Relaxed structures: amorphous Sb16Te76Se8

A learned potential made each cell by melting and quenching, and DFT then relaxed it at 0 K.

A cell of the glass, with its volume free (16 Sb, 8 Se and 76 Te atoms), relaxed in r2SCAN+rVV10:
100
Lattice="15.1491 0 0 0 15.1491 0 0 0 15.1491" pbc="T T T"
Te 14.842 13.756 1.042
Te 6.869 10.943 1.057
Se 13.883 11.387 1.139
Se 3.411 12.903 1.059
Te 2.814 9.181 1.15
Te 9.624 8.101 1.25
Sb 5.929 13.848 1.377
Te 12.388 14.982 1.39
Te 8.652 1.665 1.508
Te 4.531 1.806 1.536
Sb 1.233 6.802 1.727
Te 11.209 3.413 1.776
Te 13.453 5.45 1.795
Te 0.253 2.109 1.873
Sb 11.41 12.409 1.975
Te 5.782 6.156 2.254
Sb 8.739 5.65 2.37
Te 8.943 14.14 2.715
Te 4.925 9.729 2.936
Te 2.441 1.24 3.323
Te 14.008 8.442 3.256
Te 10.362 9.503 3.525
Sb 3.447 12.208 3.534
Sb 5.181 3.592 3.678
Sb 14.828 4.061 3.913
Se 1.973 5.441 3.853
Te 8.235 11.249 3.991
Se 5.607 13.615 3.951
Te 7.84 2.731 4.07
Te 0.398 14.061 4.245
Te 0.206 10.489 4.575
Te 11.478 3.262 4.656
Te 13.214 12.648 4.975
Te 10.853 5.926 5.169
Te 3.245 8.196 5.22
Te 11.488 15.022 5.353
Te 7.369 7.583 5.526
Te 13.55 6.718 5.622
Te 4.648 1.851 6.315
Te 5.403 5.888 6.48
Te 3.877 10.406 6.78
Te 1.431 14.576 6.86
Te 1.217 7.198 6.989
Te 2.671 3.592 7.103
Te 6.993 3.569 7.229
Te 12.484 9.42 7.158
Te 0.165 1.874 7.277
Te 7.887 11.398 7.352
Sb 0.166 9.865 7.619
Te 12.688 0.4 7.805
Te 8.554 8.756 7.796
Te 8.26 0.3 7.977
Te 14.458 4.981 8.034
Te 5.673 14.482 8.13
Te 11.018 2.796 8.157
Te 9.221 5.308 8.38
Te 11.73 11.89 8.485
Te 4.617 9.06 9.058
Te 14.484 12.494 9.314
Se 2.333 12.508 9.502
Sb 12.124 7.669 9.872
Te 6.559 12.172 9.859
Te 12.76 3.867 10.02
Te 4.475 4.409 10.002
Sb 2.232 6.297 10.251
Te 14.803 8.476 10.335
Se 2.949 1.296 10.429
Te 10.591 10.005 10.669
Te 8.885 0.796 10.911
Te 8.525 4.458 10.927
Sb 9.168 13.117 10.931
Sb 5.662 0.983 11
Te 2.803 10.354 11.011
Te 14.264 0.139 11.273
Se 0.678 4.485 11.373
Te 6.308 6.108 11.357
Sb 13.786 11.123 11.817
Sb 2.137 14.228 11.83
Te 6.73 9.663 11.885
Te 3.381 7.568 12.47
Te 5.081 13.758 12.477
Sb 3.226 2.965 12.597
Te 9.159 8.277 12.608
Te 11.891 6.746 12.746
Te 12.396 13.543 12.757
Te 11.608 2.999 13.191
Te 1.026 11.609 13.208
Se 5.69 2.354 13.267
Te 14.308 1.86 13.569
Te 10.047 0.748 13.714
Te 8.409 13.008 13.695
Sb 15.098 5.142 13.799
Te 0.573 8.075 13.817
Te 5.117 10.558 13.954
Te 2.039 0.817 14.217
Te 12.98 8.761 14.331
Te 10.663 11.545 14.395
Te 5.924 5.875 14.573
Te 8.553 4.887 14.79
Te 2.437 4.75 15.12

A cell of the glass, with its volume free (16 Sb, 8 Se and 76 Te atoms), relaxed in r2SCAN+rVV10:
100
Lattice="15.1886 0 0 0 15.1886 0 0 0 15.1886" pbc="T T T"
Te 10.97 12.391 0.032
Te 4.371 2.123 0.207
Te 4.469 12.769 0.313
Te 11.729 8.209 0.825
Te 7.86 2.624 1.121
Te 1.986 10.277 1.351
Te 12.934 14.715 1.529
Te 9.78 0.574 1.666
Te 1.902 14.526 1.716
Te 1.568 4.231 1.822
Se 5.48 5.052 2.387
Te 7.892 11.907 2.367
Sb 3.314 6.447 2.473
Te 4.85 9.383 2.625
Te 12.058 10.666 2.744
Sb 14.991 12.91 2.74
Te 9.205 5.87 2.775
Te 12.001 6.318 2.809
Te 13.642 1.907 2.896
Te 15.144 7.287 2.947
Te 8.359 8.508 3.424
Sb 5.181 12.337 3.377
Te 3.363 1.648 3.821
Te 8.656 14.188 3.856
Te 5.754 0.11 4.028
Sb 11.053 2.523 4.023
Sb 0.367 4.698 4.319
Te 14.721 9.533 4.552
Te 12.037 13.054 4.575
Se 7.822 3.044 4.796
Te 2.429 12.364 4.808
Sb 5.165 4.178 4.904
Te 10.391 9.283 5.069
Te 14.708 14.967 5.205
Te 2.695 5.797 5.458
Te 2.197 9.735 5.606
Te 6.253 10.967 5.809
Te 12.016 4.558 5.91
Sb 9.082 5.335 5.873
Se 6.248 6.505 5.857
Te 1.6 1.754 5.951
Te 10.702 0.58 6.109
Te 7.926 12.887 6.766
Te 11.746 11.801 6.997
Te 0.473 13.046 7.04
Sb 7.292 1.927 7.221
Te 9.591 7.897 7.552
Se 4.552 14.925 7.635
Se 5.133 3.348 7.744
Te 12.551 7.846 7.867
Te 11.368 2.494 8.255
Te 0.304 7.671 8.331
Sb 6.037 5.874 8.378
Te 14.289 1.347 8.549
Se 6.948 9.014 8.52
Te 8.833 4.001 8.574
Te 4.692 10.321 8.566
Te 15.081 4.07 8.85
Se 3.607 6.689 8.76
Te 13.407 13.321 8.842
Te 1.23 10.208 8.857
Sb 5.944 13.282 9.248
Sb 2.911 0.278 9.561
Te 9.625 11.738 9.597
Te 7.471 0.511 10.208
Te 10.257 0.52 10.31
Te 12.757 4.441 10.351
Te 12.283 8.443 10.565
Te 4.035 2.71 10.801
Te 9.789 7.194 11.099
Sb 12.022 11.387 11.146
Te 0.422 13.266 11.143
Se 3.977 13.617 11.06
Sb 3.699 6.702 11.366
Sb 7.145 9.038 11.437
Te 0.729 7.214 11.529
Te 4.277 9.589 11.494
Te 13.26 1.639 11.604
Te 0.438 10.345 11.614
Te 7.708 11.925 11.599
Te 6.781 5.84 11.708
Te 1.736 3.36 12.11
Te 13.094 14.027 12.696
Te 10.427 4.62 12.794
Te 10.238 14.254 13.196
Te 5.71 0.604 13.416
Te 10.807 10.174 13.444
Te 7.86 2.467 13.589
Te 12.565 6.549 13.579
Te 11.974 2.499 14.065
Te 1.061 13.75 14.233
Te 0.285 7.302 14.336
Te 1.82 1.652 14.352
Sb 6.621 6.283 14.515
Te 7.464 8.998 14.454
Te 14.113 4.544 14.626
Te 3.805 6.72 14.651
Sb 4.494 9.761 15.021
Te 14.927 11.408 15.176
Te 7.017 13.792 15.17

A cell of the glass, with its volume free (16 Sb, 8 Se and 76 Te atoms), relaxed in r2SCAN+rVV10:
100
Lattice="15.1536 0 0 0 15.1536 0 0 0 15.1536" pbc="T T T"
Se 11.6 1.404 0.014
Te 10.329 12.292 0.03
Sb 9.192 2.549 0.405
Te 5.15 8.128 0.428
Te 9.362 8.09 0.441
Te 0.809 7.02 0.549
Te 12.15 5.362 0.628
Te 5.637 13.925 0.635
Sb 3.217 5.319 0.712
Te 1.811 2.806 0.887
Te 14.516 0.078 1.264
Te 6.231 4.008 1.272
Te 11.457 9.724 1.293
Te 7.095 11.862 1.88
Sb 11.461 14.73 1.931
Te 8.505 0.447 2.236
Te 3.306 13.41 2.202
Se 10.089 4.098 2.282
Te 4.154 10.695 2.69
Te 12.385 7.316 2.757
Te 5.749 7.804 3.078
Te 8.39 9.039 3.097
Sb 0.236 6.838 3.313
Te 1.501 9.969 3.387
Te 3.126 5.783 3.484
Te 0.619 0.124 3.729
Sb 1.955 2.763 3.713
Te 14.362 4.123 3.709
Te 13.204 11.765 3.668
Te 4.946 1.611 3.758
Te 6.641 3.876 4.233
Te 10.474 12.222 4.223
Te 12.156 1.149 4.285
Sb 9.452 2.251 4.312
Te 7.468 13.359 4.485
Te 9.047 6.244 4.863
Te 13.399 9.388 4.973
Te 4.749 13.046 5.585
Te 7.717 9.804 6.199
Te 1.632 10.009 6.209
Te 10.59 4.35 6.32
Sb 11.32 14.197 6.299
Te 8.481 0.319 6.442
Te 1.689 13.168 6.419
Sb 4.911 0.715 6.569
Sb 14.366 4.356 6.605
Te 1.344 6.156 6.724
Te 4.225 9.136 6.68
Te 2.064 0.909 6.842
Se 12.485 6.151 6.84
Te 7.354 6.882 7.036
Se 13.399 12.433 6.95
Te 10.369 9.907 7.056
Te 7.261 3.919 7.457
Te 4.461 3.697 7.679
Se 13.172 0.755 7.809
Sb 4.667 11.913 8.331
Te 10.393 13.137 8.978
Sb 11.583 2.551 9.233
Sb 13.394 13.651 9.231
Te 6.811 10.261 9.266
Te 1.432 13.414 9.281
Te 5.69 14.454 9.332
Te 10.075 8.402 9.433
Te 1.236 7.077 9.497
Te 1.674 10.608 9.506
Te 4.589 6.546 9.668
Te 9.449 0.472 9.841
Te 1.204 2.958 9.864
Te 13.667 7.588 9.862
Se 13.128 4.831 10.043
Te 13.742 10.512 10.111
Sb 3.949 2.365 10.234
Te 9.022 3.948 10.406
Se 12.878 1.57 11.32
Te 11.069 10.258 11.28
Te 7.361 12.145 11.385
Te 4.305 8.712 11.517
Te 4.734 4.643 11.779
Te 4.344 13.421 11.895
Te 7.43 7.997 12.126
Se 0.207 13.456 12.223
Sb 0.791 10.737 12.406
Te 10.588 0.436 12.525
Te 0.998 3.748 12.521
Sb 13.314 4.04 12.51
Te 1.877 7.822 12.49
Te 6.778 1.596 12.573
Te 10.669 7.304 12.62
Te 2.649 0.402 12.757
Te 9.836 4.579 12.968
Te 8.244 10.295 13.516
Te 12.64 12.779 13.619
Te 8.036 14.43 13.609
Te 13.379 7.031 13.831
Te 3.309 11.333 13.768
Te 4.599 1.891 14.274
Te 6.945 6.113 14.514
Sb 1.316 13.427 14.805
Te 14.51 11.193 15.09

A cell of the glass, with its volume free (16 Sb, 8 Se and 76 Te atoms), relaxed in r2SCAN+rVV10:
100
Lattice="15.2853 0 0 0 15.2853 0 0 0 15.2853" pbc="T T T"
Se 12.42 4.063 0.18
Te 9.165 10.877 0.227
Te 5.735 2.403 0.748
Te 8.435 1.654 0.83
Sb 14.922 4.553 0.778
Te 5.666 9.003 0.95
Te 0.038 11.357 1.045
Te 12.743 12.486 1.07
Sb 7.877 13.298 1.119
Te 8.79 6.767 1.304
Te 13.822 15.117 1.303
Sb 4.194 11.566 1.638
Te 2.699 5.56 1.942
Te 2.701 14.567 1.879
Sb 2.613 2.485 2.002
Te 14.888 8.471 2.051
Se 15.252 2.437 2.224
Te 11.289 3.118 2.459
Sb 11.218 5.948 2.59
Te 6.984 5.274 2.713
Te 11.98 9.365 2.875
Te 14.369 5.896 3.314
Te 9.264 10.4 3.32
Te 0.051 14.386 3.516
Te 10.842 14.454 3.515
Te 5.935 12.308 3.663
Te 5.251 6.968 4.066
Te 2.317 9.426 4.101
Te 4.1 14.835 4.282
Te 7.46 1.511 4.417
Te 1.51 5.248 4.65
Te 15.066 10.476 4.885
Se 2.31 1.42 5.075
Te 9.723 2.978 5.1
Te 10.506 6.072 5.35
Te 8.865 13.819 5.378
Te 13.124 14.132 5.401
Te 11.996 8.527 5.654
Te 4.035 10.711 5.802
Te 10.265 11.301 5.849
Sb 3.968 3.291 5.856
Te 14.16 2.923 5.967
Te 6.839 7.76 6.178
Te 6.087 1.603 6.825
Te 6.874 5.012 6.808
Te 0.58 14.199 6.808
Sb 11.797 1.345 6.909
Te 0.364 7.225 6.997
Te 0.223 11.465 7.397
Sb 13.241 5.084 7.66
Te 6.429 12.195 7.87
Te 8.604 10.323 7.958
Se 4.262 14.253 8.058
Te 2.871 6.613 8.17
Te 9.141 0.127 8.267
Sb 0.363 1.874 8.41
Se 11.04 3.555 8.374
Te 3.64 9.402 8.364
Te 3.016 3.466 8.477
Te 11.546 7.729 8.785
Se 11.787 11.749 9.142
Te 13.182 0.355 9.337
Te 14.545 8.526 9.337
Te 7.401 4.893 9.49
Sb 2.48 13.401 9.69
Te 14.685 4.185 9.985
Sb 6.326 13.935 10.125
Te 5.184 6.266 10.425
Sb 10.499 14.139 10.502
Te 6.331 8.782 10.641
Te 1.734 9.494 10.617
Sb 10.595 9.813 10.577
Te 13.85 12.261 10.591
Sb 11.973 2.638 10.711
Te 2.19 0.791 10.796
Te 9.188 1.469 10.85
Te 10.523 5.332 11.57
Te 4.365 12.563 11.637
Te 5.553 2.39 11.842
Te 8.43 12.576 11.767
Te 1.846 5.455 12.549
Te 12.805 9.954 12.483
Te 12.936 6.089 12.619
Te 8.152 8.098 12.689
Te 0.86 14.876 12.946
Te 0.757 8.041 13.025
Te 6.994 4.401 13.064
Te 12.627 13.097 13.135
Te 12.133 0.602 13.49
Te 14.682 1.852 13.503
Te 1.01 11.178 13.743
Te 9.556 3.591 13.764
Sb 6.829 10.27 13.978
Sb 4.488 0.884 14.065
Te 8.479 14.895 14.086
Te 11.814 7.986 14.301
Te 3.846 5.907 14.439
Se 2.643 2.67 14.63
Te 3.089 8.688 14.625
Se 5.619 12.933 15.151

A cell of the glass, with its volume free (16 Sb, 8 Se and 76 Te atoms), relaxed in r2SCAN+rVV10:
100
Lattice="15.2568 0 0 0 15.2568 0 0 0 15.2568" pbc="T T T"
Te 13.166 1.666 0.139
Te 6.993 7.1 0.111
Te 0.822 7.509 0.129
Te 14.933 11.304 0.075
Sb 3.138 5.362 0.241
Te 7.551 14.323 0.32
Te 5.425 3.531 0.561
Te 0.469 14.266 0.686
Te 11.151 3.552 0.775
Te 14.45 5.321 0.955
Sb 3.981 11.524 1.044
Te 10.251 10.298 1.156
Te 11.369 14.496 1.268
Te 1.444 1.47 1.755
Te 9.124 6.243 1.78
Te 4.627 7.322 1.784
Te 8.133 1.26 1.969
Sb 13.15 7.542 2.125
Te 13.159 10.996 2.643
Te 1.676 11.055 2.593
Te 9.502 12.763 2.63
Te 5.232 13.422 2.792
Te 14.049 1.955 2.94
Te 1.574 8.102 2.945
Sb 13.548 13.94 2.986
Te 4.325 3.213 3.551
Te 1.485 5.045 3.616
Te 11.171 2.542 3.731
Se 11.426 6.516 3.786
Te 6.277 1.206 3.964
Te 7.935 4.855 4.111
Sb 9.229 8.73 4.771
Te 6.585 7.207 4.899
Sb 12.906 4.591 5.04
Te 7.625 11.03 5.107
Te 3.749 13.038 5.112
Te 1.913 15.147 5.091
Te 11.852 10.407 5.197
Se 12.652 14.049 5.512
Sb 10.183 12.677 5.592
Te 4.713 9.673 5.797
Te 2.98 5.63 5.91
Te 3.455 1.988 6.005
Te 14.715 2.066 5.979
Te 2.084 8.388 6.035
Se 0.157 10.661 6.218
Te 14.386 6.967 6.479
Te 8.831 0.419 6.586
Sb 12.023 1.426 6.595
Te 6.853 3.855 6.785
Te 6.326 14.344 6.838
Se 11.586 4.173 7.251
Sb 0.263 13.165 7.358
Te 10.037 8.213 7.481
Sb 7.357 6.476 7.89
Te 0.525 5.234 8.133
Sb 13.98 9.549 8.181
Sb 8.08 10.405 8.329
Sb 8.908 2.787 8.458
Se 10.368 11.873 8.45
Te 4.919 9.514 8.614
Te 2.639 12.66 8.816
Te 4.679 6.776 9.01
Te 0.188 0.714 9.082
Te 3.056 0.641 9.23
Te 12.33 0.271 9.27
Te 6.617 12.96 9.277
Te 13.826 12.246 9.502
Sb 9.37 14.068 9.51
Te 3.009 3.491 9.59
Se 7.046 1.837 10.043
Te 13.593 4.816 9.98
Se 8.788 5.369 10.022
Te 0.797 8.858 9.997
Te 11.769 8.038 10.841
Sb 0.976 11.531 10.984
Te 7.911 9.516 11.098
Sb 6.787 4.191 11.174
Te 11.564 2.314 11.387
Se 10.305 10.044 11.703
Te 3.964 10.329 11.749
Te 0.68 14.913 11.709
Te 9.964 13.352 12.198
Te 3.446 3.272 12.278
Te 14.825 5.341 12.423
Te 5.178 12.752 12.63
Te 13.423 14.535 12.705
Te 9.643 0.751 12.907
Te 3.84 6.347 12.929
Te 13.344 11.729 13.015
Te 13.417 8.356 13.056
Te 10.846 4.536 13.233
Te 6.259 0.441 13.497
Te 0.857 3.126 13.48
Te 8.128 3.919 13.701
Te 4.013 8.974 14.244
Te 2.916 13.411 14.345
Te 11.402 7.778 15.013
Te 7.813 9.786 15.038
Te 4.069 1.004 15.192

A cell of the glass, with its volume free (16 Sb, 8 Se and 76 Te atoms), relaxed in r2SCAN+rVV10:
100
Lattice="15.155 0 0 0 15.155 0 0 0 15.155" pbc="T T T"
Te 0.227 13.61 0.14
Te 13.945 5.183 0.717
Sb 13.151 9.63 0.655
Se 7.537 5.802 0.909
Te 6.018 10.604 0.902
Te 5.569 2.52 1.096
Te 3.028 6.061 1.103
Te 12.88 12.429 1.154
Te 0.698 9.346 1.383
Se 10.523 2.777 1.456
Sb 9.684 7.449 1.966
Sb 5.646 7.462 2.366
Te 3.09 3.604 2.485
Sb 7.697 3.848 2.628
Te 10.14 14.929 2.556
Te 3.979 11.3 2.674
Te 5.544 15.071 2.691
Te 2.722 0.22 2.841
Te 14.279 1.454 2.754
Sb 12.558 3.754 2.772
Te 9.407 12.239 2.97
Te 12.235 8.477 3.121
Te 7.836 9.069 3.357
Te 0.654 5.362 3.486
Sb 14.688 13.07 3.575
Te 0.357 10.397 3.995
Te 8.122 0.782 4.213
Te 10.016 5.627 4.208
Te 3.718 8.787 4.252
Te 5.738 5.3 4.393
Te 5.263 12.89 4.693
Te 12.493 13.748 5.359
Te 13.829 1.087 5.51
Te 12.343 9.916 5.73
Te 9.088 12.585 5.746
Te 2.869 1.117 5.844
Te 0.5 3.95 5.972
Te 7.941 6.245 5.962
Te 5.509 1.899 6.054
Te 1.307 12.537 6.054
Te 13.896 6.095 6.354
Te 9.677 9.992 6.409
Te 2.928 6.842 6.513
Te 5.579 10.15 6.521
Te 11.716 3.434 6.61
Te 9.789 1.429 6.753
Te 6.252 14.508 7.223
Te 0.79 8.338 7.591
Te 5.305 7.654 7.884
Te 0.384 14.304 8.055
Te 10.394 5.598 8.182
Te 12.713 11.595 8.266
Te 3.587 14.484 8.308
Te 6.725 11.699 8.648
Se 6.091 4.25 8.735
Te 2.282 10.439 8.83
Te 0.264 2.694 8.961
Sb 3.017 3.704 8.956
Sb 11.878 0.205 9.165
Te 12.947 6.326 9.18
Sb 8.772 3.054 9.307
Te 9.501 13.818 9.376
Te 8.029 7.816 9.629
Te 11.451 9.98 10.117
Sb 15.05 12.286 10.058
Se 2.598 5.913 10.257
Te 4.459 12.673 10.432
Se 11.136 2.309 10.576
Te 7.255 0.957 10.75
Sb 6.378 5.621 10.842
Te 3.178 2.101 11.281
Te 14.201 3.802 11.313
Sb 9.56 11.736 11.334
Te 2.627 9.344 11.395
Te 6.614 9.473 11.391
Te 13.151 14.133 11.386
Se 8.895 4.831 11.503
Sb 15.03 8.215 11.529
Te 1.981 13.612 11.855
Te 12.038 7.174 12.103
Te 5.712 2.704 12.393
Sb 1.967 4.85 12.602
Sb 9.823 0.894 12.822
Te 14.119 10.636 12.77
Te 6.352 13.838 12.762
Te 14.689 1.447 12.936
Se 10.97 12.893 13.239
Te 8.579 3.371 13.618
Te 12.217 4.771 13.609
Sb 1.598 11.397 13.646
Se 0.71 7.052 13.657
Te 7.457 8.146 13.66
Te 4.46 5.628 13.935
Te 9.953 9.342 14.017
Te 4.575 12.572 14.517
Te 12.145 1.647 14.649
Te 9.065 12.022 14.892
Te 2.735 0.287 15.036
Te 7.989 14.978 14.983
Te 1.002 2.602 15.132
